Relaxed surfaces of BaSrCoUO6 (P42/n)

Miller indices refer to the conventional cell with roughly a = 8.3 Å, c = 8.3 Å. A slab's termination, or an adsorbate's site, needn't be the most stable one. Unless it was free, the lattice is the bulk crystal's, which may come from another functional.

A (111) slab with O added as an adsorbate (Ba8Co8O49Sr8U8), relaxed in r2SCAN+U with the first 22 atoms held:
81
Lattice="11.7477 0 0 5.8674 10.1776 0 0 0 25.3937" pbc="T T F"
Co 5.896 0.026 7.184
Co 14.51 5.3 7.213
O 12.787 5.88 7.44
O 7.626 0.347 7.749
O 1.846 0.951 7.722
O 7.073 6.016 7.729
O 4.124 6.381 7.775
Ba 8.578 8.377 7.839
O 4.814 1.393 7.856
O 11.211 8.554 7.857
O 8.513 3.324 7.969
Ba 11.682 3.37 8.011
Sr 6.114 3.553 7.994
O 10.427 1.06 8.071
O 2.882 3.631 8.078
Sr 15.094 8.726 8.122
O 10.147 5.932 8.323
O 5.89 8.637 8.274
U 2.989 1.721 9.044
U 8.819 1.689 9.047
U 11.728 6.806 9.043
U 5.863 6.787 9.065
O 13.375 7.731 9.858
O 5.854 4.913 10.042
O 8.976 10.061 10.08
O 7.142 2.274 10.159
O 7.541 7.422 10.202
Sr 0.017 0.01 10.284
O 9.137 0.022 10.289
O 1.325 2.253 10.308
O 10.106 2.866 10.277
Sr 8.773 5.084 10.258
O 12.106 5.103 10.277
O 4.511 7.514 10.449
Ba 11.738 10.112 10.395
O 4.17 2.546 10.48
Ba 2.995 5.147 10.546
O 10.567 7.589 10.583
Co 11.74 3.373 11.432
Co 8.855 8.428 11.443
Co 5.851 3.366 11.485
Co 14.699 8.46 11.532
Sr 2.853 1.629 12.424
O 7.348 9.606 12.401
O 7.471 4.063 12.485
O 10.541 4.474 12.644
O 8.731 6.751 12.603
O 13.191 9.5 12.573
Ba 8.857 1.626 12.653
O 11.575 1.698 12.716
Sr 11.713 6.816 12.697
O 14.261 6.713 12.769
Ba 5.985 6.848 12.792
O 16.184 9.153 12.807
O 5.449 1.71 12.949
O 4.593 4.547 12.883
O 10.311 9.238 12.895
O 13.592 3.895 13.068
U 8.899 5.098 13.768
U 0.154 0.011 13.88
U 11.684 10.093 14.023
U 3.012 5.107 14.147
Sr 6.25 3.393 14.749
O 8.966 3.383 14.795
Sr 14.77 8.683 14.786
O 7.187 0.899 14.944
O 7.371 5.702 14.922
O 10.366 6.141 14.914
O 12.295 8.268 14.894
O 6.449 8.601 14.935
O 1.661 1.369 14.963
O 4.103 6.421 15.005
O 10.436 0.585 15.06
Ba 11.573 3.327 15.079
O 13.095 5.496 15.413
O 3.844 3.357 15.465
Co 3.276 1.692 15.61
O 4.262 0.238 15.663
Ba 8.799 7.969 16.012
Co 11.837 6.772 16.061
O 10.907 7.256 17.392

A (111) slab with O2H added as an adsorbate (Ba8Co8HO50Sr8U8, net moment 1 μB), relaxed in r2SCAN+U with the first 22 atoms held:
83
Lattice="11.7477 0 0 5.8674 10.1776 0 0 0 25.3937" pbc="T T F"
Co 5.896 0.026 7.184
Co 14.51 5.3 7.213
O 12.787 5.88 7.44
O 7.626 0.347 7.749
O 1.846 0.951 7.722
O 7.073 6.016 7.729
O 4.124 6.381 7.775
Ba 8.578 8.377 7.839
O 4.814 1.393 7.856
O 11.211 8.554 7.857
O 8.513 3.324 7.969
Ba 11.682 3.37 8.011
Sr 6.114 3.553 7.994
O 10.427 1.06 8.071
O 2.882 3.631 8.078
Sr 15.094 8.726 8.122
O 10.147 5.932 8.323
O 5.89 8.637 8.274
U 2.989 1.721 9.044
U 8.819 1.689 9.047
U 11.728 6.806 9.043
U 5.863 6.787 9.065
O 13.374 7.732 9.846
O 5.864 4.914 10.041
O 8.981 10.06 10.09
O 7.138 2.272 10.15
Sr 8.748 5.084 10.246
O 7.547 7.411 10.209
O 9.131 0.022 10.285
Sr 11.76 0.026 10.289
O 1.319 2.25 10.29
O 10.103 2.865 10.288
O 12.117 5.103 10.287
O 4.508 7.509 10.443
Ba 11.738 10.108 10.396
O 4.172 2.549 10.477
Ba 2.997 5.14 10.547
O 10.572 7.588 10.588
Co 11.729 3.4 11.426
Co 5.86 3.365 11.481
Co 8.864 8.421 11.452
Co 14.693 8.454 11.526
Sr 2.865 1.612 12.418
O 7.355 9.589 12.404
O 7.494 4.055 12.471
O 8.763 6.743 12.63
O 13.187 9.489 12.567
Ba 8.85 1.62 12.652
O 11.579 1.682 12.693
O 10.587 4.469 12.71
Sr 11.708 6.817 12.707
O 14.259 6.711 12.759
Ba 5.993 6.838 12.779
O 16.191 9.152 12.779
O 5.446 1.697 12.939
O 4.611 4.541 12.876
O 10.3 9.214 12.93
O 13.617 3.87 13.048
U 8.902 5.081 13.792
U 0.148 0.005 13.865
U 11.689 10.09 14.033
U 3.024 5.093 14.138
Sr 6.245 3.384 14.742
O 8.957 3.367 14.805
Sr 14.771 8.662 14.754
O 7.196 0.91 14.934
O 7.341 5.687 14.897
O 12.302 8.292 14.918
O 6.417 8.584 14.925
O 10.426 0.579 15.036
O 1.672 1.341 14.958
O 10.309 6.106 15.028
O 4.107 6.419 14.998
Ba 11.59 3.308 15.056
O 13.136 5.433 15.394
O 3.858 3.342 15.476
Co 3.28 1.684 15.618
O 4.28 0.24 15.685
Ba 8.761 8.018 15.91
Co 11.857 6.733 16.027
O 11 7.559 17.512
O 9.946 6.656 18.054
H 10.072 6.809 18.999

A (111) slab with O2H added as an adsorbate (Ba8Co8HO50Sr8U8, net moment 1 μB), relaxed in r2SCAN+U with the first 22 atoms held:
83
Lattice="11.7477 0 0 5.8674 10.1776 0 0 0 25.3937" pbc="T T F"
Co 5.896 0.026 7.184
Co 14.51 5.3 7.213
O 12.787 5.88 7.44
O 7.626 0.347 7.749
O 1.846 0.951 7.722
O 7.073 6.016 7.729
O 4.124 6.381 7.775
Ba 8.578 8.377 7.839
O 4.814 1.393 7.856
O 11.211 8.554 7.857
O 8.513 3.324 7.969
Ba 11.682 3.37 8.011
Sr 6.114 3.553 7.994
O 10.427 1.06 8.071
O 2.882 3.631 8.078
Sr 15.094 8.726 8.122
O 10.147 5.932 8.323
O 5.89 8.637 8.274
U 2.989 1.721 9.044
U 8.819 1.689 9.047
U 11.728 6.806 9.043
U 5.863 6.787 9.065
O 13.365 7.733 9.881
O 5.876 4.914 10.04
O 7.143 2.281 10.143
O 8.983 10.056 10.073
Sr 8.718 5.068 10.226
O 7.549 7.399 10.209
O 9.127 0.022 10.287
Sr 11.767 0.045 10.278
O 1.317 2.266 10.281
O 10.1 2.876 10.288
O 12.109 5.118 10.317
O 4.502 7.503 10.442
Ba 11.732 10.129 10.42
O 4.17 2.55 10.473
Ba 3.006 5.125 10.561
O 10.56 7.593 10.565
Co 11.717 3.399 11.428
Co 8.862 8.422 11.44
Co 5.861 3.356 11.487
Co 14.699 8.451 11.524
O 7.358 9.563 12.366
Sr 2.863 1.604 12.453
O 7.531 4.046 12.462
O 8.781 6.721 12.636
Sr 11.73 6.825 12.633
O 13.196 9.476 12.616
Ba 8.841 1.612 12.664
O 11.558 1.684 12.651
O 10.625 4.491 12.769
O 14.266 6.684 12.784
Ba 6.001 6.832 12.768
O 16.181 9.144 12.779
O 5.473 1.683 12.894
O 4.632 4.546 12.856
O 10.35 9.17 12.892
O 13.628 3.881 13.099
U 8.916 5.078 13.801
U 6.022 10.176 13.836
U 11.678 10.073 14.049
U 3.045 5.097 14.16
Sr 6.213 3.383 14.696
O 1.683 1.219 14.831
O 8.994 3.384 14.818
Sr 14.815 8.692 14.79
O 7.347 5.672 14.878
O 6.39 8.55 14.907
O 10.433 0.603 15.028
O 7.149 0.925 14.969
O 4.11 6.426 15.012
O 12.39 8.218 14.966
Ba 11.645 3.208 15.071
O 10.305 6.225 15.069
O 3.839 3.48 15.428
O 13.075 5.438 15.542
O 4.279 0.136 15.56
Co 3.341 1.728 15.562
Co 11.848 6.701 15.918
Ba 8.686 8.118 15.906
O 11.068 7.53 17.437
O 10.164 6.548 18.049
H 10.388 6.657 18.982

A (111) slab with O2H added as an adsorbate (Ba8Co8HO50Sr8U8, net moment 3 μB), relaxed in r2SCAN+U with the first 22 atoms held:
83
Lattice="11.7477 0 0 5.8674 10.1776 0 0 0 25.3937" pbc="T T F"
Co 5.896 0.026 7.184
Co 14.51 5.3 7.213
O 12.787 5.88 7.44
O 7.626 0.347 7.749
O 1.846 0.951 7.722
O 7.073 6.016 7.729
O 4.124 6.381 7.775
Ba 8.578 8.377 7.839
O 4.814 1.393 7.856
O 11.211 8.554 7.857
O 8.513 3.324 7.969
Ba 11.682 3.37 8.011
Sr 6.114 3.553 7.994
O 10.427 1.06 8.071
O 2.882 3.631 8.078
Sr 15.094 8.726 8.122
O 10.147 5.932 8.323
O 5.89 8.637 8.274
U 2.989 1.721 9.044
U 8.819 1.689 9.047
U 11.728 6.806 9.043
U 5.863 6.787 9.065
O 13.358 7.734 9.853
O 5.834 4.909 10.013
O 8.957 10.046 10.064
O 7.152 2.296 10.152
Sr 8.722 5.036 10.197
O 9.121 0.022 10.275
Sr 11.762 0.062 10.266
O 1.318 2.27 10.277
O 10.11 2.872 10.288
O 12.109 5.125 10.317
O 7.553 7.347 10.272
O 4.511 7.518 10.433
Ba 11.712 10.138 10.391
O 4.18 2.528 10.477
Ba 3.013 5.109 10.523
O 10.546 7.585 10.592
Co 5.867 3.394 11.5
Co 11.722 3.43 11.457
Co 8.849 8.424 11.474
Co 14.69 8.462 11.518
O 7.55 4.207 12.395
O 7.311 9.586 12.367
Sr 2.872 1.594 12.454
O 13.143 9.471 12.548
Ba 8.801 1.656 12.63
Sr 11.782 6.83 12.607
O 11.524 1.743 12.669
O 14.283 6.698 12.674
O 10.579 4.583 12.772
Ba 5.981 6.861 12.774
O 16.119 9.199 12.791
O 5.57 1.767 12.892
O 4.627 4.561 12.863
O 10.277 9.327 12.897
O 13.612 3.885 13.004
O 8.847 6.945 12.976
U 0.101 0.041 13.834
U 8.882 5.109 13.867
U 11.707 10.122 14.015
U 2.992 5.141 14.092
O 8.887 3.334 14.731
Sr 6.142 3.41 14.746
O 1.685 1.18 14.835
Sr 14.797 8.757 14.848
O 7.257 0.848 14.942
O 7.251 5.618 14.883
O 12.34 8.207 14.901
O 6.292 8.577 14.889
O 4.023 6.48 14.98
O 10.417 0.659 15.057
Ba 11.572 3.27 15.074
O 12.907 5.569 15.218
O 10.231 5.868 15.448
O 4.372 0.331 15.527
O 3.744 3.587 15.46
Ba 8.729 8.271 15.541
Co 3.282 1.829 15.56
Co 11.73 6.768 15.87
O 11.042 7.845 17.156
O 9.993 7.195 17.95
H 10.156 7.62 18.802

A (111) slab with O2H added as an adsorbate (Ba8Co8HO50Sr8U8, net moment 1 μB), relaxed in r2SCAN+U with the first 22 atoms held:
83
Lattice="11.7477 0 0 5.8674 10.1776 0 0 0 25.3937" pbc="T T F"
Co 5.896 0.026 7.184
Co 14.51 5.3 7.213
O 12.787 5.88 7.44
O 7.626 0.347 7.749
O 1.846 0.951 7.722
O 7.073 6.016 7.729
O 4.124 6.381 7.775
Ba 8.578 8.377 7.839
O 4.814 1.393 7.856
O 11.211 8.554 7.857
O 8.513 3.324 7.969
Ba 11.682 3.37 8.011
Sr 6.114 3.553 7.994
O 10.427 1.06 8.071
O 2.882 3.631 8.078
Sr 15.094 8.726 8.122
O 10.147 5.932 8.323
O 5.89 8.637 8.274
U 2.989 1.721 9.044
U 8.819 1.689 9.047
U 11.728 6.806 9.043
U 5.863 6.787 9.065
O 13.37 7.723 9.858
O 5.85 4.912 10.026
O 7.147 2.292 10.148
O 8.96 10.05 10.07
Sr 8.717 5.041 10.209
O 7.559 7.362 10.228
O 9.128 0.022 10.274
Sr 11.765 0.055 10.268
O 1.322 2.27 10.282
O 10.111 2.867 10.283
O 12.118 5.122 10.311
O 4.508 7.512 10.447
Ba 11.715 10.139 10.376
O 4.176 2.53 10.481
Ba 3.015 5.117 10.557
O 10.564 7.605 10.589
Co 11.723 3.408 11.434
Co 8.85 8.418 11.449
Co 5.864 3.374 11.503
Co 14.69 8.453 11.532
O 7.547 4.122 12.427
O 7.315 9.541 12.358
Sr 2.874 1.586 12.467
O 13.126 9.458 12.507
Ba 8.853 1.623 12.641
Sr 11.753 6.815 12.624
O 11.591 1.716 12.675
O 10.6 4.519 12.72
O 14.272 6.663 12.763
Ba 5.986 6.831 12.764
O 8.805 6.863 12.809
O 16.115 9.195 12.803
O 5.547 1.735 12.918
O 4.634 4.541 12.859
O 10.246 9.304 12.966
O 13.616 3.871 13.127
U 0.136 0.013 13.837
U 8.925 5.086 13.815
U 11.735 10.1 14.009
U 3.042 5.096 14.166
Sr 6.22 3.403 14.741
O 1.794 1.08 14.837
O 8.979 3.344 14.766
O 12.355 8.187 14.822
O 7.319 0.813 14.905
O 7.335 5.637 14.876
O 6.28 8.54 14.876
Sr 14.858 8.725 14.884
O 4.108 6.423 15.015
O 10.472 0.652 15.068
Ba 11.628 3.234 15.104
O 10.354 6.043 15.142
O 3.84 3.475 15.423
Ba 8.77 8.235 15.466
Co 3.397 1.709 15.587
O 13.087 5.44 15.57
O 4.504 0.203 15.702
Co 11.907 6.756 15.937
H 11.312 9.484 17.128
O 10.91 7.639 17.261
O 11.674 8.781 17.715

A (111) slab with O2H added as an adsorbate (Ba8Co8HO50Sr8U8, net moment 1 μB), relaxed in r2SCAN+U with the first 22 atoms held:
83
Lattice="11.7477 0 0 5.8674 10.1776 0 0 0 25.3937" pbc="T T F"
Co 5.896 0.026 7.184
Co 14.51 5.3 7.213
O 12.787 5.88 7.44
O 7.626 0.347 7.749
O 1.846 0.951 7.722
O 7.073 6.016 7.729
O 4.124 6.381 7.775
Ba 8.578 8.377 7.839
O 4.814 1.393 7.856
O 11.211 8.554 7.857
O 8.513 3.324 7.969
Ba 11.682 3.37 8.011
Sr 6.114 3.553 7.994
O 10.427 1.06 8.071
O 2.882 3.631 8.078
Sr 15.094 8.726 8.122
O 10.147 5.932 8.323
O 5.89 8.637 8.274
U 2.989 1.721 9.044
U 8.819 1.689 9.047
U 11.728 6.806 9.043
U 5.863 6.787 9.065
O 13.366 7.727 9.839
O 5.839 4.91 10.018
O 8.947 10.047 10.075
O 7.152 2.297 10.153
Sr 8.721 5.033 10.207
O 9.124 0.024 10.271
Sr 11.765 0.058 10.26
O 1.319 2.27 10.269
O 10.114 2.868 10.289
O 12.109 5.128 10.321
O 7.561 7.345 10.252
O 4.517 7.525 10.438
Ba 11.707 10.14 10.369
O 4.18 2.523 10.48
Ba 3.016 5.109 10.519
O 10.56 7.6 10.599
Co 5.867 3.384 11.503
Co 11.732 3.423 11.458
Co 8.849 8.41 11.467
Co 14.681 8.459 11.528
O 7.551 4.181 12.407
O 7.291 9.531 12.371
Sr 2.869 1.572 12.457
O 13.107 9.46 12.484
Ba 8.819 1.647 12.628
Sr 11.796 6.8 12.607
O 11.566 1.73 12.671
O 14.296 6.673 12.671
O 10.591 4.547 12.779
Ba 5.961 6.843 12.763
O 16.081 9.217 12.811
O 5.567 1.748 12.919
O 4.63 4.537 12.855
O 8.842 6.909 12.919
O 13.606 3.865 13
O 10.232 9.334 12.97
U 0.1 0.029 13.834
U 8.893 5.094 13.866
U 11.74 10.103 14.005
U 2.989 5.107 14.093
Sr 6.149 3.419 14.746
O 1.779 1.054 14.827
O 8.9 3.328 14.753
O 12.388 8.208 14.835
O 7.326 0.795 14.903
O 7.257 5.629 14.866
O 6.204 8.55 14.887
Sr 14.861 8.739 14.93
O 4.033 6.425 14.992
O 10.454 0.686 15.073
Ba 11.589 3.26 15.093
O 12.925 5.546 15.222
O 3.742 3.502 15.422
O 10.224 5.911 15.401
Ba 8.696 8.272 15.401
Co 3.356 1.728 15.588
O 4.495 0.244 15.701
Co 11.768 6.806 15.873
H 11.186 9.621 16.995
O 10.865 7.767 17.121
O 11.594 8.905 17.56

A (111) slab with O2H added as an adsorbate (Ba8Co8HO50Sr8U8, net moment 3 μB), relaxed in r2SCAN+U with the first 22 atoms held:
83
Lattice="11.7477 0 0 5.8674 10.1776 0 0 0 25.3937" pbc="T T F"
Co 5.896 0.026 7.184
Co 14.51 5.3 7.213
O 12.787 5.88 7.44
O 7.626 0.347 7.749
O 1.846 0.951 7.722
O 7.073 6.016 7.729
O 4.124 6.381 7.775
Ba 8.578 8.377 7.839
O 4.814 1.393 7.856
O 11.211 8.554 7.857
O 8.513 3.324 7.969
Ba 11.682 3.37 8.011
Sr 6.114 3.553 7.994
O 10.427 1.06 8.071
O 2.882 3.631 8.078
Sr 15.094 8.726 8.122
O 10.147 5.932 8.323
O 5.89 8.637 8.274
U 2.989 1.721 9.044
U 8.819 1.689 9.047
U 11.728 6.806 9.043
U 5.863 6.787 9.065
O 13.367 7.724 9.843
O 5.834 4.908 10.016
O 8.939 10.044 10.066
O 7.154 2.299 10.154
Sr 8.716 5.029 10.196
O 9.125 0.023 10.271
Sr 11.766 0.06 10.258
O 1.318 2.271 10.273
O 10.113 2.868 10.29
O 12.107 5.129 10.326
O 7.559 7.338 10.262
O 4.517 7.524 10.438
Ba 11.702 10.141 10.362
O 4.18 2.516 10.484
Ba 3.017 5.106 10.525
O 10.557 7.6 10.595
Co 5.869 3.388 11.506
Co 11.729 3.42 11.462
Co 8.847 8.413 11.471
Co 14.681 8.459 11.524
O 7.558 4.203 12.399
O 7.276 9.535 12.364
Sr 2.86 1.569 12.455
O 13.097 9.455 12.475
Ba 8.809 1.644 12.632
Sr 11.806 6.791 12.587
O 11.553 1.731 12.679
O 14.3 6.673 12.675
O 10.595 4.551 12.79
Ba 5.967 6.842 12.763
O 16.071 9.21 12.821
O 5.596 1.766 12.922
O 4.631 4.542 12.86
O 10.215 9.386 12.924
O 13.607 3.868 13.006
O 8.868 6.93 12.954
U 0.093 0.024 13.838
U 8.896 5.099 13.869
U 11.726 10.102 13.988
U 2.99 5.108 14.099
O 8.883 3.323 14.742
O 1.768 1.062 14.827
Sr 6.152 3.421 14.753
O 12.34 8.172 14.794
O 7.322 0.75 14.91
O 7.261 5.631 14.872
O 6.223 8.545 14.886
Sr 14.831 8.734 14.926
O 4.032 6.426 14.998
O 10.449 0.672 15.082
Ba 11.585 3.255 15.101
O 12.923 5.55 15.232
O 3.747 3.497 15.423
O 10.225 5.871 15.446
Ba 8.694 8.26 15.456
Co 3.353 1.725 15.578
O 4.486 0.232 15.679
Co 11.744 6.794 15.853
H 11.248 9.567 16.99
O 10.882 7.723 17.132
O 11.645 8.86 17.561

A (111) slab with O2H added as an adsorbate (Ba8Co8HO50Sr8U8, net moment 1 μB), relaxed in r2SCAN+U with the first 22 atoms held:
83
Lattice="11.7477 0 0 5.8674 10.1776 0 0 0 25.3937" pbc="T T F"
Co 5.896 0.026 7.184
Co 14.51 5.3 7.213
O 12.787 5.88 7.44
O 7.626 0.347 7.749
O 1.846 0.951 7.722
O 7.073 6.016 7.729
O 4.124 6.381 7.775
Ba 8.578 8.377 7.839
O 4.814 1.393 7.856
O 11.211 8.554 7.857
O 8.513 3.324 7.969
Ba 11.682 3.37 8.011
Sr 6.114 3.553 7.994
O 10.427 1.06 8.071
O 2.882 3.631 8.078
Sr 15.094 8.726 8.122
O 10.147 5.932 8.323
O 5.89 8.637 8.274
U 2.989 1.721 9.044
U 8.819 1.689 9.047
U 11.728 6.806 9.043
U 5.863 6.787 9.065
O 13.364 7.723 9.845
O 5.85 4.909 10.018
O 8.931 10.044 10.058
O 7.158 2.307 10.151
Sr 8.71 5.029 10.193
O 9.12 0.028 10.28
Sr 11.759 0.065 10.255
O 1.314 2.269 10.277
O 10.111 2.873 10.299
O 12.097 5.127 10.334
O 7.562 7.339 10.26
O 4.52 7.522 10.44
Ba 11.706 10.148 10.361
O 4.182 2.511 10.48
Ba 3.016 5.098 10.527
O 10.551 7.611 10.579
Co 5.896 3.397 11.511
Co 11.727 3.418 11.473
Co 8.845 8.425 11.455
Co 14.681 8.439 11.543
Sr 2.854 1.54 12.437
O 7.623 4.205 12.42
O 7.256 9.534 12.354
O 13.082 9.417 12.488
Ba 8.797 1.641 12.643
Sr 11.804 6.833 12.566
O 11.518 1.716 12.685
O 14.274 6.652 12.669
O 4.679 4.542 12.84
Ba 5.991 6.838 12.769
O 16.059 9.176 12.85
O 5.66 1.786 12.891
O 10.652 4.578 12.87
O 10.175 9.456 12.857
O 13.657 3.824 13.008
O 8.897 6.934 12.957
U 5.94 10.174 13.841
U 8.941 5.124 13.907
U 11.706 10.123 13.97
U 3.04 5.088 14.085
O 1.731 1.086 14.824
Sr 6.206 3.394 14.763
O 8.947 3.357 14.791
O 12.091 8.157 14.774
O 7.33 0.739 14.904
O 7.296 5.618 14.874
O 6.312 8.533 14.879
O 4.058 6.449 14.951
Sr 14.748 8.725 14.983
O 10.444 0.619 15.114
Ba 11.634 3.187 15.089
O 13.041 5.381 15.309
O 3.839 3.541 15.444
Ba 8.784 8.381 15.36
Co 3.31 1.81 15.531
O 10.219 6.096 15.539
O 4.447 0.343 15.556
Co 11.884 6.677 15.92
O 13.649 8.117 17.372
O 12.444 7.321 17.56
H 14.044 8.039 18.247

A (111) slab with O2H added as an adsorbate (Ba8Co8HO50Sr8U8, net moment 1 μB), relaxed in r2SCAN+U with the first 22 atoms held:
83
Lattice="11.7477 0 0 5.8674 10.1776 0 0 0 25.3937" pbc="T T F"
Co 5.896 0.026 7.184
Co 14.51 5.3 7.213
O 12.787 5.88 7.44
O 7.626 0.347 7.749
O 1.846 0.951 7.722
O 7.073 6.016 7.729
O 4.124 6.381 7.775
Ba 8.578 8.377 7.839
O 4.814 1.393 7.856
O 11.211 8.554 7.857
O 8.513 3.324 7.969
Ba 11.682 3.37 8.011
Sr 6.114 3.553 7.994
O 10.427 1.06 8.071
O 2.882 3.631 8.078
Sr 15.094 8.726 8.122
O 10.147 5.932 8.323
O 5.89 8.637 8.274
U 2.989 1.721 9.044
U 8.819 1.689 9.047
U 11.728 6.806 9.043
U 5.863 6.787 9.065
O 13.366 7.692 9.827
O 5.839 4.907 10.011
O 8.888 10.036 10.028
O 7.165 2.326 10.147
Sr 11.761 0.061 10.242
Sr 8.703 5.024 10.174
O 9.121 0.033 10.294
O 1.311 2.275 10.278
O 10.112 2.87 10.301
O 12.088 5.121 10.343
O 7.558 7.328 10.272
Ba 11.69 10.161 10.344
O 4.188 2.481 10.501
Ba 3.026 5.092 10.512
O 4.537 7.54 10.462
O 10.533 7.626 10.562
Co 5.938 3.405 11.529
Co 11.71 3.42 11.478
Co 8.851 8.445 11.459
Co 14.696 8.429 11.627
Sr 2.775 1.55 12.413
O 7.661 4.306 12.403
O 12.992 9.28 12.412
O 7.219 9.496 12.354
Sr 11.816 6.816 12.48
O 14.294 6.6 12.644
Ba 8.791 1.602 12.673
O 11.554 1.719 12.707
O 10.144 9.683 12.744
O 4.705 4.512 12.842
Ba 6.015 6.853 12.776
O 5.946 1.821 12.945
O 10.676 4.569 12.908
O 8.979 6.975 13.011
O 16.009 9.218 12.974
O 13.647 3.839 13.052
U 0.092 0.01 13.869
U 8.966 5.135 13.926
U 11.739 10.086 13.926
U 3.064 5.093 14.077
O 11.545 8.08 14.621
O 1.792 1.055 14.805
O 8.887 3.338 14.765
Sr 6.208 3.45 14.791
O 7.471 0.399 14.903
O 7.329 5.658 14.885
O 4.113 6.434 14.933
O 6.292 8.555 14.936
O 10.578 0.718 15.233
Ba 11.622 3.209 15.156
Ba 8.849 8.406 15.357
Sr 15.055 8.779 15.438
O 4.535 0.425 15.525
Co 3.341 1.839 15.505
O 3.846 3.582 15.466
O 13.134 5.374 15.467
O 10.265 5.911 15.694
Co 11.889 6.666 15.806
O 13.109 7.832 16.739
H 14.236 6.312 16.984
O 14.185 7.163 17.466

A (111) slab with O2H added as an adsorbate (Ba8Co8HO50Sr8U8, net moment 1 μB), relaxed in r2SCAN+U with the first 22 atoms held:
83
Lattice="11.7477 0 0 5.8674 10.1776 0 0 0 25.3937" pbc="T T F"
Co 5.896 0.026 7.184
Co 14.51 5.3 7.213
O 12.787 5.88 7.44
O 7.626 0.347 7.749
O 1.846 0.951 7.722
O 7.073 6.016 7.729
O 4.124 6.381 7.775
Ba 8.578 8.377 7.839
O 4.814 1.393 7.856
O 11.211 8.554 7.857
O 8.513 3.324 7.969
Ba 11.682 3.37 8.011
Sr 6.114 3.553 7.994
O 10.427 1.06 8.071
O 2.882 3.631 8.078
Sr 15.094 8.726 8.122
O 10.147 5.932 8.323
O 5.89 8.637 8.274
U 2.989 1.721 9.044
U 8.819 1.689 9.047
U 11.728 6.806 9.043
U 5.863 6.787 9.065
O 13.364 7.718 9.85
O 5.846 4.908 10.016
O 8.925 10.041 10.045
O 7.159 2.309 10.151
Sr 8.706 5.025 10.185
O 9.12 0.028 10.28
Sr 11.758 0.066 10.253
O 1.315 2.27 10.279
O 10.11 2.871 10.3
O 12.097 5.125 10.334
O 7.561 7.335 10.265
O 4.519 7.52 10.44
Ba 11.702 10.149 10.36
O 4.185 2.504 10.486
Ba 3.018 5.097 10.534
O 10.548 7.611 10.575
Co 5.902 3.398 11.516
Co 11.724 3.416 11.474
Co 8.845 8.43 11.456
Co 14.683 8.438 11.548
O 7.251 9.534 12.345
Sr 2.837 1.548 12.434
O 7.626 4.22 12.412
Sr 11.812 6.813 12.544
O 13.08 9.41 12.481
Ba 8.793 1.626 12.652
O 11.525 1.719 12.688
O 14.287 6.652 12.687
O 4.679 4.535 12.841
Ba 6 6.835 12.764
O 16.06 9.178 12.85
O 10.161 9.511 12.818
O 5.714 1.796 12.918
O 10.658 4.571 12.874
O 13.646 3.833 13.023
O 8.919 6.941 12.972
U 5.948 10.174 13.839
U 8.944 5.119 13.904
U 11.697 10.109 13.959
U 3.046 5.082 14.096
O 11.989 8.127 14.709
O 1.742 1.078 14.821
O 8.932 3.345 14.779
Sr 6.207 3.407 14.779
O 7.303 5.623 14.873
O 6.317 8.528 14.872
O 7.327 0.653 14.957
O 4.081 6.429 14.961
Sr 14.781 8.704 14.999
O 10.453 0.621 15.11
Ba 11.637 3.191 15.104
O 13.065 5.401 15.349
O 3.836 3.514 15.434
Ba 8.779 8.346 15.407
Co 3.33 1.775 15.535
O 4.46 0.3 15.591
O 10.215 6.044 15.566
Co 11.864 6.672 15.911
H 12.7 9.366 17.138
O 13.289 8.604 17.245
O 12.331 7.535 17.486

A (111) slab with O2H added as an adsorbate (Ba8Co8HO50Sr8U8, net moment 1 μB), relaxed in r2SCAN+U with the first 22 atoms held:
83
Lattice="11.7477 0 0 5.8674 10.1776 0 0 0 25.3937" pbc="T T F"
Co 5.896 0.026 7.184
Co 14.51 5.3 7.213
O 12.787 5.88 7.44
O 7.626 0.347 7.749
O 1.846 0.951 7.722
O 7.073 6.016 7.729
O 4.124 6.381 7.775
Ba 8.578 8.377 7.839
O 4.814 1.393 7.856
O 11.211 8.554 7.857
O 8.513 3.324 7.969
Ba 11.682 3.37 8.011
Sr 6.114 3.553 7.994
O 10.427 1.06 8.071
O 2.882 3.631 8.078
Sr 15.094 8.726 8.122
O 10.147 5.932 8.323
O 5.89 8.637 8.274
U 2.989 1.721 9.044
U 8.819 1.689 9.047
U 11.728 6.806 9.043
U 5.863 6.787 9.065
O 13.367 7.712 9.847
O 5.847 4.907 10.01
O 8.926 10.039 10.039
Sr 11.752 0.066 10.249
O 7.165 2.319 10.152
Sr 8.713 5.019 10.185
O 9.107 0.026 10.295
O 1.313 2.267 10.283
O 10.115 2.86 10.291
O 12.096 5.125 10.321
O 7.566 7.329 10.26
Ba 11.708 10.154 10.352
O 4.184 2.503 10.483
Ba 3.013 5.109 10.543
O 4.529 7.522 10.461
O 10.552 7.63 10.575
Co 8.847 8.44 11.447
Co 5.905 3.413 11.509
Co 11.731 3.405 11.457
Co 14.677 8.42 11.602
O 7.241 9.519 12.329
Sr 2.818 1.559 12.422
O 7.612 4.266 12.425
O 13.012 9.322 12.504
Sr 11.766 6.848 12.553
Ba 8.801 1.608 12.652
O 11.527 1.702 12.688
O 14.233 6.639 12.711
O 4.676 4.555 12.819
O 10.629 4.551 12.773
Ba 6.024 6.834 12.775
O 10.145 9.581 12.818
O 5.771 1.828 12.902
O 16.036 9.187 12.911
O 13.654 3.825 13.031
O 8.977 6.958 12.961
U 5.972 10.173 13.845
U 8.997 5.113 13.88
U 11.694 10.15 13.954
U 3.054 5.078 14.103
O 8.942 3.325 14.747
O 1.778 1.072 14.796
Sr 6.251 3.458 14.763
O 7.362 0.631 14.918
O 7.423 5.666 14.929
O 4.134 6.424 14.92
O 11.683 8.201 14.891
O 6.349 8.532 14.881
Ba 11.625 3.182 15.142
O 10.534 0.634 15.178
Sr 14.952 8.744 15.217
O 3.905 3.535 15.416
O 10.496 5.893 15.396
Ba 8.861 8.334 15.358
Co 3.338 1.818 15.51
O 13.128 5.231 15.458
O 4.489 0.368 15.59
Co 12.069 6.67 15.784
H 12.442 9.087 16.65
O 13.385 7.398 16.81
O 13.211 8.806 17.182
